Relaxed structures from a DFT study of a Si dangling bond (backed by three O) near the interface of SiO2 on Si0.75Ge0.25(001) strained to Si

They can include metastable forms and reference structures, such as a clean host or a free molecule. Learned potentials proposed many of the starting structures, and made any amorphous part.

A periodic cell (Ge20H5O69Si113, charge -1), relaxed in r2SCAN:
207
Lattice="10.8886 0 0 0 10.8886 0 0.5327 0.1803 30.2467" pbc="T T T"
O 8.334 2.719 0.25
O 2.831 8.198 0.162
Si 4.408 4.13 0.628
Si 1.662 7.114 0.589
Si 3.944 9.327 0.625
Si 1.274 1.273 0.694
Si 9.143 9.122 0.741
Si 7.257 1.571 0.752
Si 9.455 3.785 0.827
Si 7.461 7.39 0.763
Si 2.817 5.428 1.844
Si 5.586 8.213 1.943
Si 2.828 0.047 1.961
Si 5.689 2.78 2.043
Si 8.332 5.531 1.961
Si 0.099 8.218 1.957
Si 8.294 10.86 2.097
Si 0.059 2.614 2.17
Si 4.217 1.415 3.314
Si 1.508 4.08 3.312
Si 4.208 6.787 3.257
Si 1.475 9.562 3.337
Si 7.008 4.158 3.39
Si 9.708 6.818 3.367
Si 6.856 9.562 3.407
Si 9.618 1.291 3.514
Si 2.874 8.182 4.649
Si 2.882 2.769 4.702
Ge 5.539 5.454 4.736
Si 8.303 8.197 4.701
Ge 5.506 0.031 4.782
Si 8.316 2.767 4.775
Ge 0.142 5.418 4.752
Ge 0.127 10.829 4.835
Ge 1.525 1.404 6.145
Ge 1.54 6.841 6.125
Ge 6.951 6.848 6.139
Si 4.156 9.508 6.138
Ge 6.934 1.418 6.169
Si 4.196 4.085 6.151
Si 9.666 4.068 6.177
Si 9.614 9.484 6.186
Si 5.551 2.763 7.545
Si 8.306 5.436 7.518
Si 2.873 5.452 7.535
Si 5.546 8.201 7.522
Si 11.006 8.159 7.526
Si 2.847 10.879 7.528
Si 8.295 10.891 7.54
Si 11.018 2.732 7.553
Si 4.187 1.387 8.868
Si 9.64 1.376 8.911
Si 1.518 4.074 8.89
Si 6.953 4.089 8.896
Si 4.207 6.837 8.905
Si 9.653 6.798 8.879
Si 1.48 9.519 8.884
Si 6.92 9.54 8.891
Si 8.297 8.167 10.218
Si 2.884 2.743 10.268
Si 8.302 2.751 10.289
Ge 5.573 5.442 10.287
Ge 11.004 5.407 10.269
Si 2.852 8.205 10.272
Ge 5.525 10.913 10.267
Ge 10.994 10.862 10.292
Si 9.596 9.475 11.646
Ge 1.534 1.374 11.678
Ge 6.893 1.419 11.702
Si 4.22 4.071 11.694
Si 9.657 4.066 11.704
Ge 1.516 6.795 11.673
Ge 6.978 6.835 11.696
Si 4.166 9.57 11.682
Si 11.039 2.72 13.048
Si 10.936 8.105 13.008
Si 5.555 8.239 12.998
Si 8.224 10.824 12.987
Si 2.912 5.433 13.07
Si 8.335 5.433 13.097
Si 2.858 10.906 13.134
Si 5.537 2.785 13.161
Si 9.607 1.288 14.251
Si 1.419 9.432 14.316
Si 1.555 4.058 14.411
Si 4.269 6.888 14.374
Si 6.881 9.528 14.431
Si 6.977 4.136 14.505
Si 9.646 6.801 14.502
Si 4.184 1.423 14.561
Si 10.895 10.751 15.589
Si 8.377 2.651 15.703
Si 2.804 8.16 15.702
Ge 11.089 5.41 15.823
Ge 5.771 5.743 15.847
Si 8.27 8.219 15.81
Si 3.024 2.974 15.948
Ge 5.579 10.92 15.905
O 1.071 0.891 16.299
Si 10.078 3.613 16.99
Si 4.208 4.604 17.086
Si 1.812 6.578 17.127
Si 3.958 9.614 17.095
Si 9.419 9.756 17.102
Si 7.299 1.165 17.154
O 2.318 2.621 17.449
Si 0.811 1.999 17.455
Ge 6.941 7.179 17.511
O 3.026 5.607 17.651
O 8.369 10.907 17.652
H 3.026 10.54 17.797
H 9.641 3.984 18.347
O 5.019 3.983 18.352
O 1.104 7.223 18.442
O 9.994 8.97 18.423
O 6.806 2.019 18.453
Si 5.338 8.568 18.614
O 11.211 1.194 18.77
Si 6.32 3.413 19.119
O 7.547 4.482 19.158
O 9.594 6.425 19.195
Si 10.636 7.682 19.185
Si 8.015 6.033 19.401
O 5.942 9.858 19.454
O 4.746 7.537 19.751
Si 10.933 1.231 20.364
O 5.844 3.117 20.614
O 9.342 1.174 20.72
O 11.047 8.148 20.673
O 0.679 2.611 20.88
O 4.662 0.792 21.013
O 7.761 6.334 20.987
Si 5.651 10.408 20.96
O 0.715 10.777 20.987
O 3.261 2.967 21.242
Si 4.556 7.666 21.366
Si 4.718 2.345 21.477
O 1.597 4.973 21.618
O 7.055 10.885 21.571
O 3.034 7.269 21.713
Si 10.955 9.439 21.652
Si 1.784 3.356 21.792
O 4.942 9.193 21.772
Si 8.608 0.257 21.855
O 9.372 9.721 21.89
O 5.516 6.656 22.168
Si 7.011 6.112 22.422
Si 2.327 6.078 22.558
O 6.993 4.548 22.864
O 5.221 2.524 23.003
O 0.815 9.158 23.036
O 8.741 0.994 23.275
O 1.504 2.831 23.287
O 3.478 5.244 23.335
O 7.659 6.973 23.624
O 1.339 6.688 23.66
Si 6.209 3.504 23.841
H 1.967 3.205 24.044
Si 0.676 8.06 24.23
O 10.002 7.722 24.402
Si 8.098 1.215 24.738
O 7.214 2.571 24.69
O 5.341 4.369 24.893
Si 3.92 5.134 24.881
Si 8.586 7.231 24.934
O 7.199 10.804 25.134
O 2.753 4.208 25.535
O 4.055 6.584 25.544
O 1.308 8.551 25.591
O 8.725 5.825 25.749
O 9.324 1.445 25.76
O 7.996 8.391 25.908
O 5.47 8.809 25.92
Si 6.888 9.557 26.141
O 0.745 2.728 26.382
Si 4.508 7.699 26.646
Si 2.207 9.63 26.556
Si 2.03 3.587 26.84
Si 10.159 2.246 26.883
O 9.342 3.619 27.223
Si 8.96 5.199 27.225
O 3.239 8.438 27.271
O 3.104 2.648 27.592
O 6.921 10.203 27.638
O 5.278 4.175 27.655
O 1.627 4.815 27.803
O 5.39 6.858 27.751
O 1.07 9.923 27.797
O 10.166 6.042 27.937
O 5.376 1.478 27.979
O 10.359 1.218 28.121
O 7.591 5.378 28.06
Si 4.559 2.842 28.252
Si 6.005 5.479 28.319
Si 6.155 0.253 28.708
Si 0.579 5.556 28.776
Si 11.031 10.761 28.779
O 9.88 9.785 29.42
O 1.373 6.749 29.522
O 5.12 10.219 29.548
H 7.704 7.331 29.578
O 7.23 0.952 29.693
O 4.414 3.137 29.845
O 10.929 4.471 29.846
O 5.757 5.391 29.932
H 2.338 2.4 29.958
O 0.927 0.345 30.128

A periodic cell (Ge20H5O69Si113, charge +1), relaxed in HSE06:
207
Lattice="10.8886 0 0 0 10.8886 0 0.5327 0.1803 30.2467" pbc="T T T"
O 2.816 8.209 0.145
O 8.343 2.713 0.26
Si 4.421 4.12 0.647
Si 1.672 7.102 0.599
Si 3.946 9.319 0.65
Si 1.314 1.3 0.743
Si 7.261 1.574 0.779
Si 7.461 7.376 0.789
Si 9.153 9.097 0.789
Si 9.44 3.789 0.868
Si 2.825 5.416 1.849
Si 2.834 0.031 1.992
Si 8.32 5.524 2
Si 0.108 8.189 1.981
Si 5.586 8.202 1.959
Si 5.69 2.77 2.064
Si 8.295 10.855 2.109
Si 0.05 2.609 2.192
Si 4.223 1.404 3.336
Si 1.512 4.072 3.322
Si 4.207 6.777 3.269
Si 6.999 4.149 3.416
Si 9.707 6.803 3.393
Si 1.477 9.545 3.357
Si 6.858 9.551 3.418
Si 9.617 1.278 3.532
Si 2.884 2.762 4.715
Si 2.877 8.169 4.663
Si 8.303 8.19 4.716
Si 8.315 2.756 4.789
Ge 0.151 5.408 4.769
Ge 5.532 5.447 4.755
Ge 0.129 10.817 4.848
Ge 5.515 10.912 4.798
Ge 1.543 6.833 6.139
Ge 6.949 6.841 6.149
Si 4.159 9.499 6.145
Ge 1.526 1.396 6.153
Ge 6.936 1.411 6.185
Si 4.191 4.078 6.165
Si 9.668 4.058 6.184
Si 9.612 9.476 6.198
Si 2.874 5.445 7.548
Si 8.308 5.429 7.521
Si 5.547 8.195 7.53
Si 11.006 8.153 7.533
Si 2.849 10.872 7.532
Si 11.018 2.724 7.559
Si 5.551 2.759 7.553
Si 8.297 10.885 7.551
Si 4.187 1.381 8.869
Si 9.641 1.371 8.916
Si 1.516 4.068 8.893
Si 6.954 4.084 8.898
Si 4.208 6.832 8.91
Si 9.653 6.791 8.879
Si 1.481 9.514 8.885
Si 6.919 9.535 8.894
Si 8.297 8.162 10.214
Si 2.884 2.738 10.265
Si 8.301 2.747 10.288
Ge 5.576 5.439 10.286
Ge 11.005 5.404 10.267
Si 2.851 8.202 10.271
Ge 5.527 10.911 10.267
Ge 10.998 10.86 10.292
Si 9.596 9.472 11.638
Ge 1.536 1.371 11.674
Ge 6.892 1.417 11.701
Si 4.219 4.067 11.685
Si 9.655 4.064 11.698
Ge 1.514 6.793 11.67
Ge 6.978 6.834 11.692
Si 4.163 9.569 11.677
Si 11.038 2.72 13.036
Si 10.935 8.108 13.001
Si 5.553 8.238 12.987
Si 8.226 10.82 12.977
Si 2.914 5.43 13.058
Si 8.335 5.431 13.087
Si 2.859 10.904 13.129
Si 5.532 2.783 13.154
Si 9.609 1.289 14.236
Si 1.419 9.434 14.308
Si 1.554 4.056 14.392
Si 4.265 6.888 14.359
Si 6.875 9.528 14.415
Si 6.974 4.135 14.488
Si 9.642 6.803 14.485
Si 4.18 1.42 14.552
Si 10.892 10.753 15.574
Si 8.371 2.649 15.676
Si 2.805 8.158 15.689
Ge 11.09 5.414 15.792
Ge 5.766 5.741 15.826
Si 8.261 8.217 15.788
Si 3.016 2.974 15.932
Ge 5.577 10.917 15.892
O 1.06 0.877 16.308
Si 10.069 3.623 16.949
Si 7.298 1.166 17.132
Si 4.2 4.603 17.066
Si 1.812 6.573 17.105
Si 3.956 9.611 17.084
Si 9.406 9.757 17.072
Si 0.8 2.016 17.427
O 2.306 2.627 17.427
Ge 6.929 7.181 17.487
O 3.024 5.607 17.635
O 8.366 10.909 17.63
H 3.028 10.533 17.793
O 5.017 3.986 18.333
H 9.631 4 18.305
O 6.804 2.024 18.431
O 1.097 7.215 18.421
O 9.988 8.968 18.392
Si 5.334 8.57 18.607
O 11.193 1.249 18.766
Si 6.316 3.415 19.089
Si 10.628 7.681 19.143
O 7.542 4.482 19.15
O 9.588 6.43 19.195
Si 8.007 6.034 19.36
O 5.919 9.864 19.458
O 4.763 7.546 19.773
Si 10.908 1.27 20.343
O 5.834 3.122 20.591
O 11.044 8.165 20.637
O 9.323 1.204 20.72
O 0.651 2.632 20.904
Si 5.628 10.428 20.947
O 4.637 0.808 21.024
O 7.738 6.343 20.951
O 0.693 10.812 20.968
O 3.247 2.988 21.246
Si 4.576 7.697 21.372
Si 4.709 2.365 21.451
O 1.591 4.985 21.629
Si 10.918 9.47 21.571
O 7.028 10.911 21.567
O 3.051 7.291 21.737
Si 8.582 0.271 21.824
Si 1.772 3.363 21.787
O 4.925 9.226 21.788
O 9.345 9.732 21.846
O 5.537 6.718 22.222
Si 7.029 6.136 22.388
Si 2.337 6.088 22.532
O 6.989 4.585 22.87
O 5.203 2.564 22.986
O 0.754 9.187 22.997
O 8.728 0.962 23.272
O 1.508 2.852 23.295
O 3.464 5.277 23.358
O 1.327 6.705 23.643
O 7.761 6.979 23.573
Si 6.204 3.526 23.814
H 1.968 3.261 24.031
Si 0.631 8.06 24.114
O 10.035 7.784 24.584
Si 8.085 1.232 24.713
O 7.203 2.583 24.663
O 5.341 4.385 24.892
Si 3.921 5.126 24.88
Si 8.571 7.232 24.938
O 7.183 10.833 25.166
O 1.406 8.638 25.465
O 2.747 4.239 25.561
O 4.031 6.592 25.569
O 9.325 1.467 25.727
O 8.722 5.838 25.755
O 7.915 8.377 25.887
O 5.414 8.872 25.985
Si 6.882 9.593 26.163
O 0.783 2.685 26.398
Si 4.611 7.636 26.641
Si 10.165 2.255 26.844
Si 2.051 3.575 26.858
Si 1.898 8.986 26.893
O 9.389 3.632 27.204
Si 8.994 5.207 27.221
O 3.274 8.387 27.321
O 3.147 2.632 27.566
O 5.336 4.15 27.655
O 6.932 10.195 27.665
O 1.634 4.776 27.842
O 5.437 6.824 27.753
O 1.086 9.969 27.771
O 10.224 6.051 27.895
O 5.375 1.446 27.984
O 10.346 1.179 28.059
O 7.64 5.375 28.074
Si 4.594 2.831 28.258
Si 6.06 5.433 28.348
Si 6.165 0.245 28.746
Si 0.59 5.545 28.803
Si 10.99 10.822 28.847
O 9.948 9.752 29.436
O 1.409 6.786 29.457
O 5.115 10.201 29.55
H 7.731 7.327 29.596
O 7.235 0.954 29.71
O 4.434 3.146 29.833
O 10.905 4.519 29.884
O 5.783 5.374 29.94
H 2.398 2.44 30.031
O 1.02 0.396 30.054

A periodic cell (Ge20H5O69Si113, net moment 1 μB), relaxed in HSE06:
207
Lattice="10.8886 0 0 0 10.8886 0 0.5327 0.1803 30.2467" pbc="T T T"
O 2.827 8.182 0.19
O 8.335 2.708 0.274
Si 4.42 4.125 0.642
Si 1.679 7.083 0.644
Si 1.3 1.271 0.721
Si 3.949 9.308 0.652
Si 7.257 1.563 0.772
Si 7.477 7.376 0.779
Si 9.171 9.103 0.753
Si 9.457 3.768 0.855
Si 2.841 5.409 1.878
Si 2.832 0.026 1.986
Si 8.339 5.519 1.982
Si 0.109 8.198 1.988
Si 5.6 8.196 1.956
Si 5.691 2.768 2.057
Si 8.305 10.845 2.097
Si 0.063 2.595 2.189
Si 4.222 1.402 3.327
Si 1.516 4.061 3.328
Si 4.225 6.775 3.278
Si 7.011 4.146 3.402
Si 9.71 6.803 3.389
Si 1.483 9.546 3.36
Si 6.869 9.547 3.411
Si 9.622 1.271 3.525
Si 2.889 2.755 4.717
Si 2.886 8.169 4.663
Si 8.308 8.185 4.715
Si 8.322 2.753 4.78
Ge 0.154 5.405 4.764
Ge 5.55 5.441 4.753
Ge 0.132 10.816 4.849
Ge 5.52 10.91 4.787
Ge 1.548 6.83 6.134
Si 4.166 9.5 6.142
Ge 1.529 1.393 6.154
Ge 6.94 1.409 6.176
Si 4.201 4.075 6.16
Si 9.672 4.056 6.179
Ge 6.957 6.839 6.151
Si 9.617 9.473 6.196
Si 5.557 2.755 7.549
Si 2.88 5.443 7.542
Si 8.315 5.426 7.52
Si 5.552 8.194 7.528
Si 11.012 8.15 7.53
Si 2.855 10.87 7.531
Si 8.301 10.884 7.545
Si 0.134 2.725 7.557
Si 4.192 1.38 8.866
Si 9.643 1.37 8.912
Si 1.521 4.068 8.89
Si 6.958 4.082 8.894
Si 4.211 6.831 8.906
Si 9.659 6.79 8.877
Si 1.485 9.512 8.881
Si 6.924 9.535 8.891
Si 8.302 8.161 10.21
Si 2.889 2.738 10.262
Si 8.305 2.745 10.286
Ge 5.58 5.438 10.282
Ge 11.011 5.404 10.266
Si 2.855 8.2 10.268
Ge 5.532 10.911 10.264
Ge 11.001 10.859 10.286
Si 9.6 9.472 11.634
Ge 1.539 1.371 11.669
Ge 6.895 1.418 11.7
Si 4.223 4.067 11.682
Si 9.659 4.065 11.693
Ge 1.518 6.794 11.67
Ge 6.981 6.834 11.687
Si 4.166 9.569 11.673
Si 11.041 2.72 13.031
Si 10.939 8.11 12.999
Si 5.555 8.238 12.983
Si 8.229 10.819 12.975
Si 2.919 5.431 13.056
Si 8.337 5.432 13.083
Si 2.862 10.904 13.125
Si 5.535 2.784 13.153
Si 9.612 1.29 14.231
Si 1.423 9.437 14.307
Si 1.556 4.057 14.387
Si 4.269 6.889 14.358
Si 6.875 9.528 14.412
Si 6.975 4.139 14.486
Si 9.643 6.806 14.48
Si 4.181 1.421 14.55
Si 10.895 10.757 15.571
Si 8.373 2.651 15.669
Si 2.81 8.159 15.687
Ge 11.092 5.417 15.784
Ge 5.772 5.748 15.829
Si 8.258 8.215 15.784
Si 3.016 2.975 15.928
Ge 5.577 10.916 15.891
O 1.058 0.88 16.311
Si 10.069 3.628 16.941
Si 7.299 1.169 17.127
Si 4.204 4.603 17.06
Si 1.814 6.574 17.099
Si 3.959 9.608 17.088
Si 9.405 9.756 17.061
Si 0.796 2.022 17.428
O 2.304 2.632 17.422
Ge 6.934 7.186 17.496
O 3.025 5.607 17.625
O 8.367 10.91 17.618
H 3.025 10.535 17.78
O 5.022 3.984 18.322
H 9.627 4.01 18.293
O 6.809 2.029 18.422
O 1.095 7.215 18.409
O 9.988 8.961 18.37
Si 5.341 8.577 18.618
O 11.175 1.268 18.763
Si 6.319 3.418 19.088
O 7.545 4.486 19.138
Si 10.628 7.683 19.139
O 9.589 6.43 19.182
Si 8.012 6.034 19.375
O 5.921 9.881 19.45
O 4.786 7.55 19.779
Si 10.91 1.288 20.351
O 5.837 3.127 20.585
O 11.041 8.177 20.619
O 9.327 1.237 20.737
O 0.671 2.649 20.89
Si 5.633 10.444 20.945
O 0.688 10.818 20.944
O 4.636 0.819 21.007
O 7.753 6.33 20.963
O 3.255 3.006 21.237
Si 4.591 7.702 21.385
Si 4.71 2.373 21.453
O 1.598 5.006 21.63
Si 10.918 9.476 21.57
O 7.032 10.94 21.551
O 3.069 7.291 21.729
Si 8.586 0.287 21.832
Si 1.782 3.387 21.788
O 4.939 9.237 21.78
O 9.337 9.745 21.811
O 5.564 6.734 22.229
Si 7.051 6.139 22.414
Si 2.336 6.111 22.55
O 6.99 4.584 22.878
O 5.212 2.562 22.98
O 0.755 9.2 22.971
O 8.727 0.955 23.286
O 1.513 2.861 23.286
O 3.464 5.282 23.358
O 1.329 6.743 23.635
O 7.796 6.974 23.587
Si 6.202 3.524 23.825
H 1.96 3.259 24.037
Si 0.685 8.125 24.162
O 10.062 7.815 24.579
Si 8.079 1.22 24.731
O 7.201 2.577 24.663
O 5.33 4.375 24.892
Si 3.913 5.134 24.89
Si 8.615 7.253 24.953
O 7.168 10.826 25.164
O 1.481 8.747 25.416
O 2.742 4.22 25.548
O 4.033 6.585 25.572
O 9.309 1.459 25.749
O 8.759 5.856 25.774
O 7.93 8.389 25.89
O 5.415 8.852 25.978
Si 6.861 9.578 26.16
O 0.754 2.707 26.393
Si 4.527 7.675 26.663
Si 2.027 3.584 26.85
Si 10.152 2.248 26.868
Si 1.644 8.643 27.035
O 9.359 3.626 27.214
Si 8.973 5.203 27.24
O 3.236 8.392 27.324
O 3.11 2.648 27.589
O 5.291 4.16 27.662
O 1.114 10.025 27.731
O 6.912 10.202 27.66
O 1.614 4.805 27.813
O 5.399 6.841 27.757
O 5.353 1.458 28.004
O 10.166 6.031 27.985
O 10.342 1.199 28.096
O 7.595 5.371 28.054
Si 4.56 2.838 28.266
Si 6.016 5.457 28.331
Si 6.147 0.246 28.738
Si 0.582 5.533 28.814
Si 11.034 10.789 28.789
O 9.954 9.748 29.42
O 1.397 6.713 29.564
H 7.727 7.314 29.594
O 5.118 10.201 29.569
O 7.22 0.951 29.712
O 4.411 3.149 29.848
O 10.938 4.446 29.873
O 5.766 5.381 29.937
H 2.389 2.41 30.015
O 0.98 0.368 30.083

A periodic cell (Ge20H5O69Si113, charge -1), relaxed in HSE06:
207
Lattice="10.8886 0 0 0 10.8886 0 0.5327 0.1803 30.2467" pbc="T T T"
O 2.838 8.189 0.198
O 8.327 2.721 0.284
Si 4.413 4.137 0.632
Si 1.668 7.105 0.603
Si 3.948 9.32 0.643
Si 1.269 1.254 0.696
Si 9.151 9.124 0.75
Si 7.254 1.566 0.763
Si 9.454 3.783 0.846
Si 7.469 7.387 0.786
Si 2.828 5.429 1.858
Si 2.819 0.034 1.973
Si 5.683 2.773 2.047
Si 8.331 5.527 1.981
Si 0.101 8.21 1.965
Si 5.592 8.208 1.958
Si 8.296 10.857 2.105
Si 0.066 2.607 2.174
Si 4.212 1.408 3.316
Si 1.514 4.074 3.316
Si 4.213 6.783 3.269
Si 1.475 9.55 3.347
Si 7.004 4.148 3.396
Si 9.71 6.814 3.377
Si 6.861 9.557 3.414
Si 9.623 1.287 3.517
Si 2.883 2.764 4.708
Ge 5.54 5.447 4.743
Si 2.877 8.176 4.657
Si 8.305 8.192 4.709
Ge 5.506 0.028 4.784
Si 8.319 2.761 4.777
Ge 0.148 5.413 4.755
Ge 0.127 10.822 4.838
Ge 1.524 1.398 6.147
Ge 1.542 6.835 6.129
Ge 6.951 6.843 6.143
Si 4.158 9.505 6.14
Ge 6.935 1.413 6.17
Si 4.196 4.079 6.155
Si 9.668 4.063 6.176
Si 9.614 9.48 6.191
Si 5.553 2.76 7.546
Si 2.875 5.447 7.538
Si 8.31 5.431 7.517
Si 5.547 8.198 7.523
Si 11.008 8.155 7.527
Si 2.848 10.875 7.529
Si 8.295 10.888 7.541
Si 11.018 2.728 7.553
Si 4.189 1.384 8.865
Si 9.639 1.373 8.909
Si 1.518 4.07 8.888
Si 6.955 4.085 8.893
Si 4.207 6.834 8.904
Si 9.655 6.794 8.875
Si 1.481 9.515 8.881
Si 6.92 9.536 8.888
Si 8.298 8.164 10.211
Si 2.886 2.74 10.261
Si 8.301 2.747 10.285
Ge 5.576 5.441 10.282
Ge 11.007 5.406 10.265
Si 2.851 8.202 10.268
Ge 5.527 10.912 10.263
Ge 10.996 10.86 10.286
Si 9.597 9.472 11.637
Ge 1.536 1.372 11.67
Ge 6.893 1.417 11.701
Si 4.22 4.069 11.684
Si 9.655 4.066 11.695
Ge 1.515 6.795 11.672
Ge 6.978 6.834 11.689
Si 4.164 9.569 11.674
Si 11.038 2.72 13.034
Si 10.935 8.109 13.004
Si 5.552 8.238 12.987
Si 8.226 10.819 12.979
Si 2.915 5.431 13.06
Si 8.334 5.431 13.086
Si 2.859 10.904 13.127
Si 5.533 2.785 13.155
Si 9.611 1.288 14.235
Si 1.42 9.435 14.311
Si 1.552 4.056 14.392
Si 4.268 6.887 14.363
Si 6.876 9.524 14.417
Si 6.974 4.138 14.491
Si 9.64 6.803 14.488
Si 4.179 1.421 14.551
Si 10.892 10.753 15.579
Si 8.375 2.65 15.675
Si 2.806 8.158 15.691
Ge 11.088 5.41 15.795
Ge 5.772 5.747 15.835
Si 8.255 8.21 15.796
Si 3.011 2.971 15.933
Ge 5.577 10.916 15.89
O 1.055 0.88 16.314
Si 10.072 3.617 16.958
Si 7.299 1.168 17.13
Si 4.201 4.601 17.065
Si 1.807 6.574 17.109
Si 3.961 9.609 17.086
Si 9.406 9.751 17.074
O 2.306 2.626 17.427
Si 0.801 2.006 17.451
Ge 6.935 7.176 17.511
O 3.02 5.604 17.625
O 8.366 10.908 17.617
H 3.026 10.538 17.774
O 5.023 3.982 18.322
H 9.619 4.007 18.303
O 6.807 2.031 18.419
O 1.089 7.216 18.414
O 9.986 8.957 18.381
Si 5.333 8.57 18.618
O 11.197 1.235 18.778
Si 6.314 3.414 19.099
O 7.541 4.483 19.146
O 9.588 6.431 19.192
Si 10.63 7.686 19.165
Si 8.015 6.027 19.405
O 5.931 9.862 19.446
O 4.748 7.543 19.755
Si 10.931 1.254 20.375
O 5.826 3.113 20.585
O 11.048 8.175 20.637
O 9.343 1.197 20.738
O 0.68 2.628 20.892
O 4.661 0.792 21.002
O 7.766 6.314 20.989
Si 5.651 10.412 20.954
O 0.712 10.793 20.974
O 3.256 2.964 21.253
Si 4.566 7.673 21.371
Si 4.715 2.343 21.467
O 7.059 10.89 21.548
O 1.607 4.98 21.635
Si 10.955 9.452 21.634
O 3.05 7.266 21.717
Si 1.786 3.365 21.807
O 4.947 9.2 21.767
Si 8.607 0.261 21.854
O 9.372 9.729 21.864
O 5.538 6.678 22.171
Si 7.024 6.114 22.431
Si 2.332 6.09 22.572
O 6.979 4.554 22.875
O 5.234 2.517 22.983
O 0.81 9.164 23.011
O 8.728 0.971 23.285
O 1.502 2.837 23.296
O 3.479 5.258 23.352
O 7.692 6.965 23.624
O 1.341 6.713 23.656
Si 6.201 3.496 23.84
H 1.954 3.21 24.058
Si 0.69 8.091 24.234
O 10.015 7.747 24.412
Si 8.092 1.211 24.745
O 7.211 2.566 24.68
O 5.318 4.334 24.895
Si 3.915 5.128 24.896
Si 8.606 7.245 24.94
O 7.191 10.81 25.158
O 2.735 4.214 25.543
O 4.076 6.565 25.565
O 1.333 8.601 25.57
O 9.318 1.457 25.759
O 8.748 5.845 25.762
O 7.999 8.402 25.903
O 5.477 8.792 25.935
Si 6.882 9.555 26.152
O 0.743 2.722 26.399
Si 2.25 9.705 26.536
Si 4.498 7.698 26.663
Si 2.025 3.584 26.848
Si 10.154 2.244 26.889
O 9.347 3.624 27.225
Si 8.967 5.204 27.231
O 3.232 8.434 27.269
O 3.109 2.664 27.6
O 5.297 4.168 27.673
O 6.906 10.202 27.65
O 1.614 4.803 27.819
O 5.383 6.852 27.771
O 1.066 9.924 27.798
O 5.368 1.48 28.016
O 10.165 6.037 27.963
O 10.342 1.21 28.122
O 7.595 5.387 28.06
Si 4.558 2.849 28.265
Si 6.011 5.48 28.326
Si 6.152 0.251 28.724
Si 0.578 5.548 28.792
Si 11.029 10.752 28.77
O 9.878 9.782 29.435
O 1.382 6.726 29.547
H 7.715 7.318 29.605
O 5.132 10.22 29.582
O 7.229 0.947 29.71
O 4.395 3.159 29.855
O 10.924 4.475 29.871
O 5.772 5.387 29.942
H 2.364 2.37 29.971
O 0.903 0.348 30.135
